Relaxed structures from a DFT study of Zr in place of Hf at the 180° domain wall on (010) in polar orthorhombic (Pca21) HfO2

They can include metastable forms and reference structures, such as a clean host or a free molecule. Learned potentials proposed many of the starting structures, and made any amorphous part.

The defect with the wall at one place (Hf55O112Zr), relaxed in r2SCAN+rVV10:
168
Lattice="5.013 5.2835 0 -5.013 5.2835 0 0.0002 0.0002 35.412" pbc="T T T"
O -1.264 1.381 0.223
O -3.77 6.546 0.223
O 1.243 6.546 0.223
O -1.263 6.664 0.223
Hf 0.024 2.824 1.171
Hf -2.483 5.103 1.171
Hf 2.53 5.103 1.171
Hf 0.024 8.108 1.171
O -3.13 3.321 2.143
O 1.883 3.321 2.143
O -0.623 4.606 2.143
O -0.623 9.889 2.143
O -0.614 1.962 2.908
O -3.12 5.965 2.908
O 1.892 5.965 2.908
O -0.614 7.246 2.908
Hf 0.048 0.177 3.878
Hf 0.048 5.461 3.877
Hf -2.459 7.75 3.877
Hf 2.554 7.75 3.877
O -1.209 3.877 4.852
O -3.716 4.05 4.852
O 1.297 4.05 4.852
O -1.209 9.16 4.852
O 1.297 1.409 5.259
O -1.209 6.518 5.259
O 3.804 6.518 5.258
O 1.297 6.692 5.258
Hf 0.048 2.819 6.232
Hf -2.459 5.108 6.232
Hf 2.554 5.108 6.232
Hf 0.048 8.102 6.232
O -3.12 3.323 7.203
O 1.893 3.323 7.203
O -0.614 4.604 7.203
O -0.614 9.888 7.203
O -0.622 1.964 7.967
O -3.129 5.963 7.967
O 1.884 5.963 7.967
O -0.622 7.247 7.967
Hf 0.025 0.183 8.938
Hf 0.025 5.466 8.938
Hf -2.482 7.745 8.938
Hf 2.531 7.745 8.938
O 1.245 3.905 9.887
O -1.262 4.022 9.887
O 3.751 4.022 9.887
O 1.245 9.188 9.887
O 1.272 1.38 10.325
O -1.234 6.547 10.325
O 3.779 6.547 10.325
O 1.273 6.664 10.325
Hf -0.014 2.824 11.273
Hf -2.521 5.103 11.273
Hf 2.492 5.103 11.274
Hf -0.014 8.108 11.273
O -1.871 3.323 12.248
O 3.142 3.324 12.248
O 0.635 4.604 12.248
O 0.635 9.888 12.248
O 0.625 1.962 13.008
O -1.882 5.966 13.008
O 3.131 5.966 13.008
O 0.625 7.245 13.008
Hf -0.04 0.176 13.979
Hf -0.041 5.46 13.979
Hf -2.547 7.751 13.979
Hf 2.466 7.751 13.979
O 1.217 3.871 14.962
O -1.289 4.057 14.962
O 3.724 4.057 14.962
O 1.217 9.154 14.962
O -1.289 1.418 15.357
O -3.796 6.51 15.357
O 1.217 6.51 15.357
O -1.289 6.701 15.357
Hf -0.036 2.814 16.339
Hf -2.543 5.113 16.339
Hf 2.47 5.113 16.339
Hf -0.036 8.098 16.339
O -1.852 3.342 17.333
O 3.16 3.342 17.333
O 0.654 4.585 17.333
O 0.654 9.87 17.333
O 0.652 1.945 18.049
O -1.854 5.983 18.049
O 3.159 5.982 18.049
O 0.653 7.228 18.048
Hf -0.039 0.172 19.043
Hf -0.038 5.456 19.04
Hf -2.546 7.756 19.041
Hf 2.468 7.755 19.041
O 1.216 3.864 20.033
O -1.29 4.065 20.031
O 3.722 4.064 20.033
O 1.217 9.146 20.029
O -1.292 1.423 20.417
O -3.797 6.505 20.416
O 1.215 6.506 20.416
O -1.291 6.707 20.417
Hf -0.04 2.816 21.407
Hf -2.54 5.115 21.404
Hf 2.466 5.114 21.406
Hf -0.038 8.096 21.404
O -1.851 3.345 22.404
O 3.168 3.35 22.409
O 0.652 4.59 22.4
O 0.661 9.87 22.392
O 0.659 1.953 23.112
O -1.857 5.987 23.116
O 3.147 5.991 23.114
O 0.649 7.232 23.118
Zr -0.036 0.165 24.108
Hf -0.042 5.456 24.112
Hf -2.546 7.759 24.113
Hf 2.466 7.756 24.113
O 1.211 3.864 25.102
O -1.294 4.067 25.104
O 3.714 4.06 25.114
O 1.217 9.137 25.114
O -1.3 1.428 25.493
O -3.797 6.511 25.493
O 1.21 6.501 25.486
O -1.294 6.705 25.487
Hf -0.042 2.814 26.478
Hf -2.547 5.113 26.482
Hf 2.462 5.115 26.481
Hf -0.044 8.094 26.483
O -1.855 3.344 27.476
O 3.155 3.341 27.477
O 0.649 4.586 27.473
O 0.649 9.87 27.473
O 0.65 1.944 28.189
O -1.854 5.985 28.189
O 3.157 5.984 28.189
O 0.653 7.226 28.189
Hf -0.039 0.173 29.183
Hf -0.039 5.456 29.183
Hf -2.546 7.755 29.183
Hf 2.469 7.755 29.183
O 1.215 3.869 30.166
O -1.291 4.06 30.167
O 3.722 4.06 30.167
O 1.215 9.152 30.166
O -1.292 1.415 30.561
O -3.799 6.512 30.561
O 1.214 6.513 30.561
O -1.292 6.699 30.561
Hf -0.043 2.818 31.543
Hf -2.549 5.11 31.543
Hf 2.464 5.11 31.543
Hf -0.043 8.101 31.543
O -1.884 3.324 32.515
O 3.129 3.324 32.514
O 0.623 4.603 32.515
O 0.623 9.887 32.515
O 0.633 1.962 33.275
O -1.873 5.965 33.275
O 3.14 5.965 33.275
O 0.633 7.246 33.275
Hf -0.016 0.182 34.248
Hf -0.016 5.466 34.248
Hf -2.522 7.745 34.248
Hf 2.49 7.745 34.248
O -1.235 3.905 35.197
O -3.742 4.022 35.197
O 1.271 4.022 35.197
O -1.235 9.189 35.197

The defect with the wall at one place (Hf55O112Zr), relaxed in r2SCAN+rVV10:
168
Lattice="5.013 5.2835 0 -5.013 5.2835 0 0.0002 0.0002 35.412" pbc="T T T"
O -1.212 1.379 0.217
O -3.718 6.546 0.217
O 1.295 6.546 0.217
O -1.212 6.663 0.217
Hf 0.075 2.823 1.165
Hf -2.431 5.102 1.165
Hf 2.582 5.102 1.165
Hf 0.075 8.106 1.165
O -3.081 3.322 2.139
O 1.932 3.322 2.139
O -0.574 4.603 2.139
O -0.574 9.886 2.139
O -0.564 1.96 2.899
O -3.07 5.964 2.899
O 1.943 5.965 2.899
O -0.564 7.244 2.899
Hf 0.101 0.175 3.871
Hf 0.101 5.459 3.87
Hf -2.405 7.75 3.87
Hf 2.608 7.75 3.87
O -1.156 3.869 4.853
O -3.663 4.056 4.853
O 1.35 4.056 4.853
O -1.156 9.153 4.853
O -1.157 1.226 5.248
O -1.157 6.509 5.247
O -3.663 6.7 5.247
O 1.35 6.7 5.247
Hf 0.097 2.813 6.229
Hf -2.41 5.112 6.23
Hf 2.604 5.112 6.23
Hf 0.097 8.097 6.23
O -3.099 3.34 7.223
O 1.914 3.34 7.223
O -0.593 4.584 7.224
O -0.592 9.869 7.223
O -0.591 1.944 7.939
O -3.098 5.981 7.94
O 1.915 5.982 7.939
O -0.592 7.227 7.939
Hf 0.099 0.171 8.933
Hf 0.099 5.455 8.931
Hf -2.408 7.754 8.932
Hf 2.607 7.755 8.932
O -1.155 3.862 9.924
O -3.661 4.062 9.924
O 1.351 4.063 9.921
O -1.156 9.145 9.919
O -1.155 1.22 10.306
O -1.154 6.504 10.306
O -3.661 6.705 10.308
O 1.352 6.706 10.306
Hf 0.101 2.814 11.298
Hf -2.405 5.113 11.296
Hf 2.602 5.114 11.295
Hf 0.1 8.094 11.295
O -3.106 3.35 12.299
O 1.914 3.344 12.294
O -0.589 4.589 12.29
O -0.599 9.868 12.281
O -0.599 1.951 13.002
O -3.085 5.99 13.005
O 1.918 5.985 13.006
O -0.586 7.231 13.008
Zr 0.098 0.163 13.998
Hf 0.104 5.454 14.002
Hf -2.403 7.754 14.004
Hf 2.608 7.758 14.004
O -1.148 3.862 14.992
O -3.651 4.058 15.004
O 1.357 4.066 14.994
O -1.154 9.136 15.005
O -1.154 1.226 15.383
O -1.148 6.5 15.376
O -3.651 6.71 15.383
O 1.356 6.704 15.378
Hf 0.105 2.813 16.369
Hf -2.399 5.113 16.372
Hf 2.61 5.112 16.372
Hf 0.107 8.093 16.374
O -3.092 3.34 17.367
O 1.918 3.343 17.367
O -0.586 4.586 17.363
O -0.585 9.869 17.364
O -0.587 1.943 18.08
O -3.094 5.983 18.08
O 1.917 5.984 18.08
O -0.59 7.225 18.08
Hf 0.103 0.172 19.073
Hf 0.102 5.455 19.075
Hf -2.405 7.754 19.074
Hf 2.61 7.754 19.075
O -1.151 3.867 20.057
O -3.657 4.059 20.057
O 1.355 4.059 20.058
O -1.151 9.151 20.057
O -1.15 1.227 20.452
O -1.151 6.511 20.452
O -3.657 6.698 20.452
O 1.356 6.698 20.451
Hf 0.107 2.817 21.435
Hf -2.401 5.109 21.434
Hf 2.613 5.109 21.435
Hf 0.106 8.101 21.434
O -3.066 3.324 22.406
O 1.947 3.324 22.406
O -0.56 4.602 22.406
O -0.559 9.886 22.406
O -0.57 1.962 23.167
O -3.077 5.964 23.167
O 1.936 5.964 23.167
O -0.57 7.245 23.167
Hf 0.079 0.182 24.14
Hf 0.079 5.465 24.14
Hf -2.427 7.744 24.14
Hf 2.586 7.745 24.14
O 1.298 3.905 25.089
O -1.208 4.021 25.089
O 3.805 4.021 25.089
O 1.298 9.188 25.089
O -1.18 1.262 25.527
O -1.18 6.546 25.527
O -3.687 6.664 25.527
O 1.326 6.664 25.527
Hf 0.039 2.824 26.475
Hf -2.468 5.102 26.475
Hf 2.545 5.102 26.475
Hf 0.039 8.107 26.475
O -1.821 3.321 27.447
O -4.328 4.605 27.447
O 0.685 4.605 27.447
O -1.821 8.604 27.447
O 0.677 1.961 28.211
O -1.83 5.964 28.212
O 3.183 5.964 28.211
O 0.676 7.245 28.212
Hf 0.014 0.177 29.182
Hf 0.014 5.46 29.181
Hf -2.492 7.749 29.181
Hf 2.52 7.749 29.182
O 1.271 3.876 30.156
O -1.236 4.05 30.156
O 3.777 4.05 30.156
O 1.271 9.159 30.156
O -1.236 1.408 30.562
O -3.742 6.518 30.562
O 1.271 6.518 30.562
O -1.236 6.691 30.563
Hf 0.014 2.818 31.537
Hf -2.493 5.107 31.536
Hf 2.52 5.107 31.536
Hf 0.013 8.102 31.537
O -1.832 3.322 32.507
O -4.338 4.604 32.507
O 0.675 4.603 32.507
O -1.832 8.606 32.507
O 0.683 1.963 33.271
O -1.823 5.962 33.271
O 3.19 5.962 33.271
O 0.683 7.247 33.271
Hf 0.036 0.182 34.242
Hf 0.036 5.465 34.243
Hf -2.47 7.744 34.242
Hf 2.543 7.744 34.242
O -1.183 3.904 35.191
O -3.69 4.022 35.191
O 1.323 4.021 35.191
O -1.183 9.187 35.191

The defect with the wall at one place (Hf55O112Zr), relaxed in r2SCAN+rVV10:
168
Lattice="5.013 5.2835 0 -5.013 5.2835 0 0.0002 0.0002 35.412" pbc="T T T"
O -1.263 1.379 0.222
O -3.769 6.545 0.222
O 1.244 6.545 0.222
O -1.263 6.662 0.222
Hf 0.024 2.823 1.169
Hf -2.482 5.101 1.17
Hf 2.531 5.101 1.17
Hf 0.024 8.106 1.169
O -3.129 3.32 2.141
O 1.884 3.32 2.142
O -0.623 4.604 2.141
O -0.623 9.887 2.141
O -0.614 1.961 2.906
O -3.12 5.963 2.906
O 1.893 5.963 2.906
O -0.614 7.244 2.906
Hf 0.048 0.175 3.876
Hf 0.048 5.459 3.876
Hf -2.459 7.748 3.876
Hf 2.555 7.748 3.876
O -3.716 4.049 4.85
O -1.209 9.159 4.85
O -1.209 3.875 4.85
O 1.297 4.049 4.85
O 1.298 1.407 5.257
O -1.209 6.517 5.257
O 3.804 6.517 5.257
O 1.298 6.691 5.257
Hf 0.048 2.817 6.23
Hf -2.458 5.106 6.23
Hf 2.555 5.106 6.231
Hf 0.048 8.101 6.23
O -3.12 3.321 7.201
O 1.893 3.321 7.201
O -0.613 4.602 7.201
O -0.613 9.886 7.201
O -0.622 1.962 7.965
O -3.129 5.961 7.965
O 1.885 5.961 7.965
O -0.622 7.246 7.965
Hf 0.025 0.181 8.936
Hf 0.025 5.464 8.937
Hf -2.482 7.743 8.937
Hf 2.531 7.743 8.937
O 1.244 3.903 9.885
O -1.262 4.021 9.885
O 3.751 4.021 9.885
O 1.244 9.187 9.885
O 1.272 1.378 10.323
O -1.234 6.545 10.323
O 3.779 6.545 10.323
O 1.272 6.662 10.324
Hf -0.015 2.822 11.272
Hf -2.521 5.102 11.272
Hf 2.492 5.102 11.272
Hf -0.015 8.106 11.272
O -1.872 3.321 12.245
O 3.141 3.321 12.245
O 0.635 4.602 12.245
O 0.634 9.886 12.245
O 0.624 1.96 13.007
O -1.882 5.964 13.006
O 3.131 5.963 13.007
O 0.624 7.243 13.006
Hf -0.04 0.174 13.979
Hf -0.04 5.459 13.976
Hf -2.549 7.75 13.977
Hf 2.466 7.749 13.977
O 1.217 3.87 14.961
O -1.289 4.055 14.959
O 3.723 4.054 14.961
O 1.218 9.153 14.957
O -1.29 1.415 15.356
O -3.795 6.509 15.355
O 1.217 6.51 15.355
O -1.29 6.7 15.355
Hf -0.038 2.816 16.338
Hf -2.539 5.112 16.337
Hf 2.468 5.111 16.338
Hf -0.037 8.095 16.336
O -1.853 3.343 17.335
O 3.166 3.348 17.34
O 0.65 4.59 17.33
O 0.659 9.87 17.321
O 0.655 1.954 18.047
O 3.143 5.988 18.049
O -1.861 5.983 18.051
O 0.644 7.233 18.053
Zr -0.037 0.165 19.04
Hf -0.043 5.454 19.044
Hf -2.547 7.757 19.046
Hf 2.465 7.754 19.046
O 1.21 3.863 20.035
O -1.295 4.065 20.036
O 3.713 4.059 20.047
O 1.216 9.136 20.047
O -1.3 1.427 20.426
O -3.798 6.51 20.426
O 1.21 6.5 20.419
O -1.294 6.704 20.42
Hf -0.042 2.813 21.412
Hf -2.548 5.112 21.414
Hf 2.462 5.114 21.413
Hf -0.044 8.093 21.415
O -1.853 3.344 22.41
O 3.158 3.342 22.412
O 0.651 4.583 22.408
O 0.651 9.867 22.408
O 0.65 1.942 23.12
O -1.854 5.984 23.119
O 3.158 5.984 23.12
O 0.653 7.224 23.12
Hf -0.043 0.17 24.114
Hf -0.042 5.454 24.116
Hf -2.549 7.755 24.115
Hf 2.465 7.755 24.115
O 1.212 3.861 25.105
O -1.294 4.064 25.106
O 3.719 4.064 25.107
O 1.212 9.144 25.105
O -1.294 1.422 25.489
O -3.801 6.503 25.49
O 1.212 6.503 25.489
O -1.294 6.705 25.489
Hf -0.042 2.812 26.48
Hf -2.549 5.113 26.48
Hf 2.465 5.113 26.48
Hf -0.042 8.096 26.479
O -1.857 3.34 27.473
O 3.156 3.34 27.473
O 0.65 4.585 27.473
O 0.65 9.868 27.473
O 0.652 1.942 28.188
O -1.855 5.982 28.188
O 3.158 5.982 28.188
O 0.652 7.226 28.188
Hf -0.038 0.171 29.182
Hf -0.038 5.455 29.182
Hf -2.545 7.753 29.182
Hf 2.468 7.753 29.182
O 1.216 3.867 30.165
O -1.291 4.058 30.165
O 3.722 4.058 30.165
O 1.216 9.15 30.165
O -1.291 1.414 30.559
O -3.798 6.511 30.559
O 1.215 6.511 30.559
O -1.291 6.697 30.559
Hf -0.042 2.817 31.541
Hf -2.549 5.108 31.541
Hf 2.464 5.108 31.541
Hf -0.042 8.1 31.542
O -1.883 3.323 32.513
O 3.13 3.323 32.513
O 0.623 4.602 32.513
O 0.623 9.885 32.513
O 0.634 1.961 33.274
O -1.872 5.963 33.273
O 3.141 5.963 33.273
O 0.634 7.245 33.274
Hf -0.015 0.18 34.247
Hf -0.015 5.464 34.247
Hf -2.522 7.743 34.247
Hf 2.491 7.743 34.247
O -1.235 3.904 35.195
O -3.741 4.02 35.195
O 1.272 4.02 35.195
O -1.235 9.187 35.195

The defect with the wall at one place (Hf55O112Zr), relaxed in r2SCAN+rVV10:
168
Lattice="5.013 5.2835 0 -5.013 5.2835 0 0.0002 0.0002 35.412" pbc="T T T"
O -1.264 1.379 0.222
O -3.77 6.545 0.221
O 1.243 6.545 0.222
O -1.264 6.662 0.221
Hf 0.024 2.822 1.17
Hf -2.483 5.102 1.17
Hf 2.53 5.102 1.17
Hf 0.024 8.106 1.17
O -3.132 3.321 2.144
O 1.881 3.321 2.144
O -0.625 4.603 2.144
O -0.625 9.886 2.144
O -0.615 1.96 2.905
O -3.121 5.964 2.905
O 1.892 5.964 2.905
O -0.615 7.243 2.905
Hf 0.05 0.175 3.876
Hf 0.05 5.458 3.876
Hf -2.456 7.749 3.876
Hf 2.557 7.749 3.876
O -1.207 3.869 4.857
O -3.713 4.055 4.858
O 1.3 4.054 4.858
O -1.207 9.153 4.857
O 1.299 1.415 5.253
O -1.207 6.509 5.253
O 3.806 6.509 5.253
O 1.299 6.699 5.253
Hf 0.047 2.813 6.235
Hf -2.459 5.111 6.235
Hf 2.554 5.111 6.235
Hf 0.047 8.097 6.235
O -3.146 3.338 7.226
O 1.866 3.338 7.226
O -0.64 4.586 7.226
O -0.64 9.869 7.226
O -0.64 1.944 7.947
O -3.146 5.98 7.947
O 1.867 5.98 7.947
O -0.64 7.228 7.947
Hf 0.047 0.172 8.938
Hf 0.047 5.455 8.938
Hf -2.459 7.752 8.938
Hf 2.554 7.752 8.938
O -1.207 3.867 9.92
O -3.713 4.057 9.92
O 1.3 4.056 9.92
O -1.207 9.151 9.92
O 1.3 1.413 10.316
O -1.206 6.511 10.316
O 3.807 6.511 10.316
O 1.3 6.696 10.315
Hf 0.051 2.816 11.297
Hf -2.456 5.108 11.297
Hf 2.558 5.107 11.297
Hf 0.051 8.1 11.297
O -3.119 3.322 12.268
O 1.892 3.322 12.269
O -0.614 4.601 12.269
O -0.614 9.885 12.27
O -0.624 1.96 13.03
O -3.13 5.963 13.03
O 1.882 5.963 13.029
O -0.624 7.244 13.029
Hf 0.026 0.18 14.005
Hf 0.026 5.464 14.002
Hf -2.482 7.743 14.003
Hf 2.532 7.743 14.002
O 1.246 9.186 14.949
O 1.246 3.904 14.953
O -1.261 4.02 14.952
O 3.752 4.019 14.954
O 1.274 1.38 15.39
O -1.233 6.546 15.39
O 3.78 6.545 15.391
O 1.273 6.662 15.389
Hf -0.015 2.825 16.338
Hf -2.517 5.101 16.338
Hf 2.491 5.101 16.339
Hf -0.014 8.104 16.337
O -1.87 3.324 17.316
O 3.147 3.329 17.321
O 0.632 4.608 17.311
O 0.64 9.888 17.301
O 0.629 1.97 18.073
O -1.887 5.966 18.077
O 3.117 5.97 18.075
O 0.618 7.25 18.078
Zr -0.037 0.169 19.044
Hf -0.043 5.459 19.048
Hf 2.464 7.75 19.05
Hf -2.547 7.753 19.051
O 1.213 3.871 20.031
O -1.292 4.057 20.033
O 3.716 4.051 20.043
O 1.219 9.144 20.044
O -1.297 1.421 20.433
O -3.795 6.516 20.434
O 1.213 6.506 20.426
O -1.291 6.698 20.427
Hf -0.039 2.814 21.411
Hf -2.545 5.111 21.414
Hf 2.465 5.113 21.413
Hf -0.041 8.094 21.414
O -1.854 3.343 22.408
O 3.157 3.341 22.41
O 0.651 4.585 22.406
O 0.651 9.868 22.406
O 0.648 1.944 23.123
O -1.856 5.983 23.122
O 3.155 5.982 23.123
O 0.65 7.226 23.123
Hf -0.042 0.171 24.115
Hf -0.042 5.454 24.116
Hf -2.549 7.754 24.116
Hf 2.465 7.754 24.115
O 1.212 3.862 25.105
O -1.294 4.064 25.106
O 3.719 4.064 25.106
O 1.213 9.145 25.105
O -1.294 1.422 25.49
O -3.801 6.503 25.49
O 1.212 6.504 25.49
O -1.294 6.705 25.49
Hf -0.042 2.812 26.479
Hf -2.548 5.112 26.48
Hf 2.465 5.113 26.48
Hf -0.042 8.096 26.479
O -1.857 3.34 27.473
O 3.156 3.34 27.473
O 0.649 4.585 27.473
O 0.649 9.868 27.473
O 0.651 1.943 28.189
O -1.856 5.982 28.189
O 3.157 5.982 28.188
O 0.651 7.226 28.188
Hf -0.039 0.172 29.182
Hf -0.039 5.455 29.182
Hf -2.545 7.753 29.182
Hf 2.468 7.753 29.182
O 1.215 3.867 30.165
O -1.291 4.058 30.165
O 3.722 4.058 30.165
O 1.215 9.15 30.165
O -1.292 1.414 30.559
O -3.799 6.511 30.559
O 1.214 6.511 30.559
O -1.292 6.697 30.559
Hf -0.042 2.817 31.542
Hf -2.549 5.108 31.541
Hf 2.464 5.108 31.541
Hf -0.043 8.1 31.542
O -1.884 3.323 32.513
O 3.129 3.323 32.513
O 0.623 4.602 32.513
O 0.623 9.885 32.513
O 0.633 1.961 33.274
O -1.873 5.964 33.274
O 3.14 5.964 33.273
O 0.633 7.245 33.274
Hf -0.016 0.181 34.247
Hf -0.016 5.464 34.247
Hf -2.522 7.744 34.247
Hf 2.491 7.744 34.247
O -1.235 3.904 35.196
O -3.742 4.021 35.196
O 1.271 4.021 35.196
O -1.235 9.187 35.196

The defect with the wall at one place (Hf55O112Zr), relaxed in r2SCAN+rVV10:
168
Lattice="5.013 5.2835 0 -5.013 5.2835 0 0.0002 0.0002 35.412" pbc="T T T"
O -1.21 1.379 0.217
O -3.717 6.546 0.217
O 1.296 6.545 0.217
O -1.21 6.662 0.217
Hf 0.077 2.822 1.166
Hf -2.43 5.102 1.166
Hf 2.583 5.102 1.166
Hf 0.077 8.106 1.166
O -3.079 3.322 2.14
O 1.933 3.322 2.14
O -0.573 4.602 2.14
O -0.573 9.886 2.14
O -0.562 1.96 2.9
O -3.069 5.964 2.9
O 1.944 5.964 2.9
O -0.562 7.243 2.9
Hf 0.103 0.175 3.872
Hf 0.103 5.458 3.871
Hf -2.403 7.75 3.871
Hf 2.61 7.75 3.871
O -1.154 3.869 4.854
O -3.661 4.055 4.854
O 1.352 4.055 4.854
O -1.154 9.153 4.854
O -1.155 1.225 5.249
O -1.154 6.508 5.249
O -3.661 6.699 5.249
O 1.352 6.7 5.249
Hf 0.099 2.813 6.231
Hf -2.407 5.111 6.231
Hf 2.606 5.111 6.231
Hf 0.099 8.097 6.231
O -3.097 3.34 7.225
O 1.916 3.34 7.225
O -0.591 4.584 7.225
O -0.591 9.868 7.225
O -0.589 1.943 7.941
O -3.096 5.981 7.941
O 1.917 5.981 7.941
O -0.589 7.227 7.941
Hf 0.102 0.171 8.933
Hf 0.102 5.454 8.934
Hf -2.405 7.754 8.934
Hf 2.608 7.754 8.934
O -1.153 3.862 9.924
O -3.659 4.063 9.924
O 1.354 4.063 9.924
O -1.153 9.145 9.923
O -1.153 1.22 10.308
O -1.153 6.503 10.308
O -3.659 6.705 10.308
O 1.354 6.705 10.308
Hf 0.102 2.812 11.298
Hf -2.405 5.112 11.297
Hf 2.608 5.112 11.298
Hf 0.102 8.096 11.297
O -3.096 3.34 12.291
O 1.917 3.34 12.29
O -0.589 4.585 12.291
O -0.589 9.869 12.29
O -0.591 1.943 13.007
O -3.097 5.981 13.007
O 1.915 5.982 13.007
O -0.592 7.226 13.006
Hf 0.099 0.171 14.002
Hf 0.098 5.456 13.999
Hf -2.408 7.753 14
Hf 2.606 7.754 14
O -1.155 3.868 14.984
O -3.662 4.057 14.985
O 1.35 4.058 14.982
O -1.156 9.151 14.98
O -1.155 1.229 15.378
O -1.154 6.513 15.377
O -3.661 6.697 15.379
O 1.352 6.698 15.379
Hf 0.104 2.819 16.36
Hf -2.401 5.108 16.361
Hf 2.605 5.109 16.358
Hf 0.102 8.099 16.359
O -3.074 3.329 17.339
O 1.945 3.325 17.334
O -0.559 4.607 17.331
O -0.566 9.887 17.322
O -0.576 1.973 18.092
O -3.065 5.971 18.093
O 1.939 5.964 18.096
O -0.566 7.25 18.097
Zr 0.073 0.178 19.065
Hf 0.079 5.464 19.07
Hf -2.427 7.745 19.071
Hf 2.582 7.745 19.072
O 1.297 3.906 20.019
O -1.208 4.022 20.019
O 3.801 4.014 20.029
O 1.304 9.178 20.034
O -1.184 1.269 20.464
O -1.178 6.545 20.457
O -3.681 6.668 20.463
O 1.325 6.657 20.458
Hf 0.04 2.824 21.408
Hf -2.467 5.102 21.409
Hf 2.544 5.102 21.411
Hf 0.039 8.102 21.411
O -1.815 3.324 22.385
O -4.325 4.603 22.384
O 0.69 4.603 22.383
O -1.817 8.606 22.387
O 0.677 1.96 23.144
O -1.827 5.966 23.143
O 3.184 5.965 23.144
O 0.68 7.242 23.145
Hf 0.013 0.175 24.115
Hf 0.013 5.458 24.116
Hf -2.494 7.749 24.116
Hf 2.521 7.751 24.115
O 1.27 3.87 25.097
O -1.236 4.055 25.098
O 3.777 4.055 25.098
O 1.27 9.153 25.097
O -1.236 1.416 25.493
O -3.743 6.509 25.494
O 1.271 6.51 25.493
O -1.236 6.699 25.493
Hf 0.017 2.814 26.474
Hf -2.49 5.111 26.475
Hf 2.523 5.111 26.475
Hf 0.017 8.098 26.474
O -1.803 3.338 27.466
O -4.31 4.586 27.466
O 0.703 4.586 27.466
O -1.803 8.622 27.466
O 0.703 1.945 28.187
O -1.804 5.98 28.187
O 3.21 5.98 28.187
O 0.703 7.228 28.187
Hf 0.016 0.172 29.178
Hf 0.016 5.456 29.178
Hf -2.491 7.753 29.177
Hf 2.522 7.753 29.178
O 1.27 3.868 30.16
O -1.236 4.057 30.16
O 3.777 4.057 30.16
O 1.27 9.151 30.16
O -1.237 1.413 30.555
O -3.744 6.512 30.556
O 1.269 6.512 30.556
O -1.237 6.697 30.556
Hf 0.012 2.817 31.537
Hf -2.494 5.108 31.537
Hf 2.519 5.108 31.537
Hf 0.012 8.1 31.537
O -1.83 3.323 32.508
O -4.336 4.602 32.508
O 0.677 4.602 32.508
O -1.83 8.606 32.508
O 0.687 1.961 33.269
O -1.819 5.963 33.269
O 3.194 5.964 33.269
O 0.687 7.245 33.269
Hf 0.038 0.181 34.243
Hf 0.038 5.464 34.243
Hf -2.469 7.744 34.242
Hf 2.544 7.744 34.242
O -1.182 3.904 35.192
O -3.688 4.021 35.192
O 1.325 4.021 35.192
O -1.182 9.188 35.192
